Relaxed surfaces of Sc3As2Te (P-3m1)

Miller indices refer to the conventional cell with roughly a = 3.9 Å, c = 9.6 Å. A slab's termination, or an adsorbate's site, needn't be the most stable one. Unless it was free, the lattice is the bulk crystal's, which may come from another functional.

A (01-12) slab (10 As, 15 Sc and 5 Te atoms), relaxed in PBEsol:
30
Lattice="3.9043 0 0 0 11.806 0 0 0 26.326" pbc="T T F"
Te 0 3.963 7.405
As 0 7.991 7.495
As 0 11.781 7.574
Sc 1.952 6.209 7.674
Sc 1.952 9.915 7.791
Sc 1.952 1.744 7.861
Sc 0 8.127 10.244
Sc 0 0.003 10.41
As 1.952 1.905 10.447
Te 1.952 5.901 10.427
As 1.952 9.918 10.393
Sc 0 3.689 10.486
Sc 1.952 10.057 13.012
As 0 0.042 13.154
Sc 1.952 1.937 13.163
As 0 3.831 13.172
Te 0 7.84 13.163
Sc 1.952 5.623 13.314
Sc 0 0.185 15.84
As 1.952 1.969 15.879
Sc 0 3.871 15.916
As 1.952 5.762 15.933
Te 1.952 9.778 15.899
Sc 0 7.553 16.082
Sc 1.952 2.129 18.465
Sc 1.952 5.765 18.535
Sc 1.952 9.47 18.652
As 0 3.898 18.752
As 0 7.688 18.831
Te 0 11.717 18.921

A (01-13) slab (20 As, 30 Sc and 10 Te atoms), relaxed in PBEsol:
60
Lattice="7.8086 0 0 -1.9522 14.0195 0 0 0 26.57" pbc="T T F"
Te 0.001 3.021 7.269
Sc 1.788 1.037 8.186
Sc 6.021 1.037 8.186
As 1.953 13.449 8.197
As 5.856 13.235 8.278
As 1.951 9.666 8.886
As 5.858 9.695 8.885
Sc 0.057 11.587 8.871
Sc 3.847 11.586 8.871
Sc -0.014 7.974 9.412
Sc 3.918 7.988 9.429
Te 1.973 5.765 9.527
Te 5.836 5.756 9.526
Sc 0.003 3.64 10.195
Sc 3.903 3.737 10.448
As 1.971 1.888 10.628
As 5.839 1.89 10.628
Sc 3.905 0.013 11.006
Sc 5.856 13.997 11.013
As 0.007 12.17 11.427
As 3.898 12.17 11.426
Sc 1.952 10.366 11.542
Sc 5.857 10.365 11.526
Te 0 8.238 12.162
Te 3.905 8.238 12.18
Sc 1.936 6.068 12.552
Sc 5.873 6.07 12.553
As 0 4.298 12.853
As 3.905 4.318 12.946
Sc 1.952 2.446 13.285
Sc 5.856 2.446 13.285
As 0 0.575 13.624
As 3.904 0.595 13.717
Sc 0.017 12.844 14.018
Sc 3.888 12.843 14.017
Te 1.952 10.674 14.408
Te 5.856 10.674 14.39
Sc 0 8.546 15.028
Sc 3.904 8.547 15.044
As 1.946 6.742 15.143
As 5.863 6.743 15.144
Sc -0.001 4.88 15.564
Sc 3.905 4.915 15.557
As 1.934 3.005 15.942
As 5.874 3.003 15.942
Sc 0.002 1.156 16.122
Sc 3.901 1.253 16.375
Te -0.021 13.148 17.043
Te 3.925 13.156 17.044
Sc 5.842 10.925 17.141
Sc 1.966 10.938 17.158
Sc 1.895 7.325 17.699
Sc 5.913 7.327 17.699
As 0.001 9.247 17.684
As 3.903 9.218 17.685
As 3.904 5.677 18.292
Sc 2.116 3.856 18.384
Sc 5.692 3.856 18.384
As 0 5.463 18.373
Te 3.903 1.872 19.301
